Relaxed structures: In2Ti2O7

Biaxial strain was applied to In2Ti2O7 in the (001) plane. Positive strain is tensile. Indices refer to the conventional cell of the ordered crystal (C2/m). The atoms and the rest of the lattice relaxed, so that the only stress is the imposed one.

In2Ti2O7 (C2/m), relaxed in PBEsol (VASP):
{"group": "C2/m", "cell": {"a": 6.479, "b": 9.08, "c": 5.212, "beta": 100.59}, "sites": [["In", "4g", 0, 0.3118, 0], ["O", "2c", 0, 0, 0.5], ["O", "4i", 0.07, 0.5, 0.2732], ["O", "8j", 0.2322, 0.17, 0.2068], ["Ti", "4i", 0.2491, 0.5, 0.6007]]}

In2Ti2O7 (C2/m), relaxed in vdW-DF (SIESTA):
{"group": "C2/m", "cell": {"a": 6.679, "b": 9.275, "c": 5.301, "beta": 101.05}, "sites": [["In", "4g", 0, 0.3107, 0], ["O", "2c", 0, 0, 0.5], ["O", "4i", 0.0728, 0.5, 0.2747], ["O", "8j", 0.2337, 0.1689, 0.2102], ["Ti", "4i", 0.2471, 0, 0.4016]]}

In2Ti2O7 (C2/m), -2% biaxial strain in the (001) plane, relaxed in HSE06 (VASP):
{"group": "C2/m", "cell": {"a": 6.341, "b": 8.899, "c": 5.303, "beta": 99.76}, "sites": [["In", "4g", 0, 0.3122, 0], ["O", "2c", 0, 0, 0.5], ["O", "4i", 0.072, 0.5, 0.2757], ["O", "8j", 0.2312, 0.1707, 0.2071], ["Ti", "4i", 0.2463, 0.5, 0.6006]]}

In2Ti2O7 (C2/m), -2% biaxial strain in the (001) plane, relaxed in PBEsol (VASP):
{"group": "C2/m", "cell": {"a": 6.349, "b": 8.899, "c": 5.31, "beta": 99.62}, "sites": [["In", "4g", 0, 0.3117, 0], ["O", "2c", 0, 0, 0.5], ["O", "4i", 0.0717, 0.5, 0.2744], ["O", "8j", 0.2329, 0.1724, 0.21], ["Ti", "4i", 0.2449, 0.5, 0.5991]]}

In2Ti2O7 (C2/m), -2% biaxial strain in the (001) plane, relaxed in r2SCAN (VASP):
{"group": "C2/m", "cell": {"a": 6.368, "b": 8.905, "c": 5.316, "beta": 99.67}, "sites": [["In", "4g", 0, 0.3116, 0], ["O", "2c", 0, 0, 0.5], ["O", "4i", 0.0718, 0.5, 0.2741], ["O", "8j", 0.2326, 0.1723, 0.2093], ["Ti", "4i", 0.2453, 0.5, 0.5991]]}

In2Ti2O7 (C2/m), -2% biaxial strain in the (001) plane, relaxed in vdW-DF (SIESTA):
{"group": "C2/m", "cell": {"a": 6.546, "b": 9.089, "c": 5.395, "beta": 99.94}, "sites": [["In", "4g", 0, 0.3102, 0], ["O", "2c", 0, 0, 0.5], ["O", "4i", 0.0731, 0.5, 0.2758], ["O", "8j", 0.2347, 0.1715, 0.2134], ["Ti", "4i", 0.2481, 0.5, 0.5964]]}

In2Ti2O7 (C2/m), -1% biaxial strain in the (001) plane, relaxed in HSE06 (VASP):
{"group": "C2/m", "cell": {"a": 6.406, "b": 8.99, "c": 5.253, "beta": 100.24}, "sites": [["In", "4g", 0, 0.3121, 0], ["O", "2c", 0, 0, 0.5], ["O", "4i", 0.0714, 0.5, 0.2749], ["O", "8j", 0.2311, 0.1697, 0.2059], ["Ti", "4i", 0.2483, 0.5, 0.6013]]}

In2Ti2O7 (C2/m), -1% biaxial strain in the (001) plane, relaxed in PBEsol (VASP):
{"group": "C2/m", "cell": {"a": 6.414, "b": 8.99, "c": 5.26, "beta": 100.1}, "sites": [["In", "4g", 0, 0.3118, 0], ["O", "2c", 0, 0, 0.5], ["O", "4i", 0.0707, 0.5, 0.2737], ["O", "8j", 0.2326, 0.1712, 0.2085], ["Ti", "4i", 0.247, 0.5, 0.5998]]}

In2Ti2O7 (C2/m), -1% biaxial strain in the (001) plane, relaxed in r2SCAN (VASP):
{"group": "C2/m", "cell": {"a": 6.433, "b": 8.996, "c": 5.267, "beta": 100.16}, "sites": [["In", "4g", 0, 0.3116, 0], ["O", "2c", 0, 0, 0.5], ["O", "4i", 0.0709, 0.5, 0.2735], ["O", "8j", 0.2324, 0.1712, 0.2079], ["Ti", "4i", 0.2473, 0.5, 0.5998]]}

In2Ti2O7 (C2/m), -1% biaxial strain in the (001) plane, relaxed in vdW-DF (SIESTA):
{"group": "C2/m", "cell": {"a": 6.613, "b": 9.182, "c": 5.347, "beta": 100.5}, "sites": [["In", "4g", 0, 0.3104, 0], ["O", "2c", 0, 0, 0.5], ["O", "4i", 0.0726, 0.5, 0.2752], ["O", "8j", 0.2343, 0.1702, 0.2119], ["Ti", "4i", 0.2496, 0, 0.4027]]}

In2Ti2O7 (C2/m), +1% biaxial strain in the (001) plane, relaxed in HSE06 (VASP):
{"group": "C2/m", "cell": {"a": 6.536, "b": 9.172, "c": 5.158, "beta": 101.23}, "sites": [["In", "4g", 0, 0.3123, 0], ["O", "2c", 0, 0, 0.5], ["O", "4i", 0.0711, 0.5, 0.2737], ["O", "8j", 0.2305, 0.1674, 0.2028], ["Ti", "4i", 0.2472, 0, 0.3969]]}

In2Ti2O7 (C2/m), +1% biaxial strain in the (001) plane, relaxed in PBEsol (VASP):
{"group": "C2/m", "cell": {"a": 6.543, "b": 9.171, "c": 5.164, "beta": 101.08}, "sites": [["In", "4g", 0, 0.3119, 0], ["O", "2c", 0, 0, 0.5], ["O", "4i", 0.0697, 0.5, 0.2727], ["O", "8j", 0.2318, 0.1688, 0.205], ["Ti", "4i", 0.2486, 0, 0.3983]]}

In2Ti2O7 (C2/m), +1% biaxial strain in the (001) plane, relaxed in r2SCAN (VASP):
{"group": "C2/m", "cell": {"a": 6.563, "b": 9.178, "c": 5.171, "beta": 101.15}, "sites": [["In", "4g", 0, 0.3118, 0], ["O", "2c", 0, 0, 0.5], ["O", "4i", 0.0702, 0.5, 0.2724], ["O", "8j", 0.2316, 0.1688, 0.2046], ["Ti", "4i", 0.2483, 0, 0.3983]]}

In2Ti2O7 (C2/m), +1% biaxial strain in the (001) plane, relaxed in vdW-DF (SIESTA):
{"group": "C2/m", "cell": {"a": 6.747, "b": 9.368, "c": 5.256, "beta": 101.62}, "sites": [["In", "4g", 0, 0.3111, 0], ["O", "2c", 0, 0, 0.5], ["O", "4i", 0.0732, 0.5, 0.2743], ["O", "8j", 0.2331, 0.1676, 0.2083], ["Ti", "4i", 0.2444, 0, 0.4004]]}

In2Ti2O7 (C2/m), +2% biaxial strain in the (001) plane, relaxed in HSE06 (VASP):
{"group": "C2/m", "cell": {"a": 6.6, "b": 9.263, "c": 5.111, "beta": 101.74}, "sites": [["In", "4g", 0, 0.3124, 0], ["O", "2c", 0, 0, 0.5], ["O", "4i", 0.0716, 0.5, 0.2732], ["O", "8j", 0.23, 0.1664, 0.2012], ["Ti", "4i", 0.2448, 0, 0.3959]]}

In2Ti2O7 (C2/m), +2% biaxial strain in the (001) plane, relaxed in PBEsol (VASP):
{"group": "C2/m", "cell": {"a": 6.608, "b": 9.262, "c": 5.117, "beta": 101.58}, "sites": [["In", "4g", 0, 0.3121, 0], ["O", "2c", 0, 0, 0.5], ["O", "4i", 0.0698, 0.5, 0.2723], ["O", "8j", 0.2313, 0.1676, 0.2032], ["Ti", "4i", 0.2462, 0, 0.3972]]}

In2Ti2O7 (C2/m), +2% biaxial strain in the (001) plane, relaxed in r2SCAN (VASP):
{"group": "C2/m", "cell": {"a": 6.628, "b": 9.269, "c": 5.124, "beta": 101.66}, "sites": [["In", "4g", 0, 0.3119, 0], ["O", "2c", 0, 0, 0.5], ["O", "4i", 0.0705, 0.5, 0.272], ["O", "8j", 0.2311, 0.1676, 0.2027], ["Ti", "4i", 0.2459, 0, 0.3972]]}

In2Ti2O7 (C2/m), +2% biaxial strain in the (001) plane, relaxed in vdW-DF (SIESTA):
{"group": "C2/m", "cell": {"a": 6.814, "b": 9.46, "c": 5.212, "beta": 102.2}, "sites": [["In", "4g", 0, 0.3114, 0], ["O", "2c", 0, 0, 0.5], ["O", "4i", 0.0738, 0.5, 0.2741], ["O", "8j", 0.2324, 0.1663, 0.2063], ["Ti", "4i", 0.2417, 0, 0.399]]}

In2Ti2O7 (C2/m), +2% biaxial strain in the (001) plane, other dimensions held, relaxed in HSE06 (VASP):
{"group": "C2/m", "cell": {"a": 6.6, "b": 9.263, "c": 5.208, "beta": 100.94}, "sites": [["In", "4g", 0, 0.3129, 0], ["O", "2c", 0, 0, 0.5], ["O", "4i", 0.0725, 0.5, 0.2756], ["O", "8j", 0.2293, 0.1654, 0.1998], ["Ti", "4i", 0.2462, 0, 0.3963]]}

In2Ti2O7 (C2/m), +2% biaxial strain in the (001) plane, other dimensions held, relaxed in PBEsol (VASP):
{"group": "C2/m", "cell": {"a": 6.608, "b": 9.262, "c": 5.215, "beta": 100.8}, "sites": [["In", "4g", 0, 0.3128, 0], ["O", "2c", 0, 0, 0.5], ["O", "4i", 0.0709, 0.5, 0.2748], ["O", "8j", 0.2303, 0.1666, 0.2014], ["Ti", "4i", 0.2475, 0, 0.3975]]}

In2Ti2O7 (C2/m), +2% biaxial strain in the (001) plane, other dimensions held, relaxed in r2SCAN (VASP):
{"group": "C2/m", "cell": {"a": 6.628, "b": 9.269, "c": 5.222, "beta": 100.86}, "sites": [["In", "4g", 0, 0.3125, 0], ["O", "2c", 0, 0, 0.5], ["O", "4i", 0.0715, 0.5, 0.2744], ["O", "8j", 0.2302, 0.1667, 0.2011], ["Ti", "4i", 0.2472, 0, 0.3975]]}

In2Ti2O7 (C2/m), +2% biaxial strain in the (001) plane, other dimensions held, relaxed in vdW-DF (SIESTA):
{"group": "C2/m", "cell": {"a": 6.814, "b": 9.46, "c": 5.305, "beta": 101.27}, "sites": [["In", "4g", 0, 0.3119, 0], ["O", "2c", 0, 0, 0.5], ["O", "4i", 0.075, 0.5, 0.2761], ["O", "8j", 0.2317, 0.1656, 0.2056], ["Ti", "4i", 0.2432, 0, 0.3999]]}
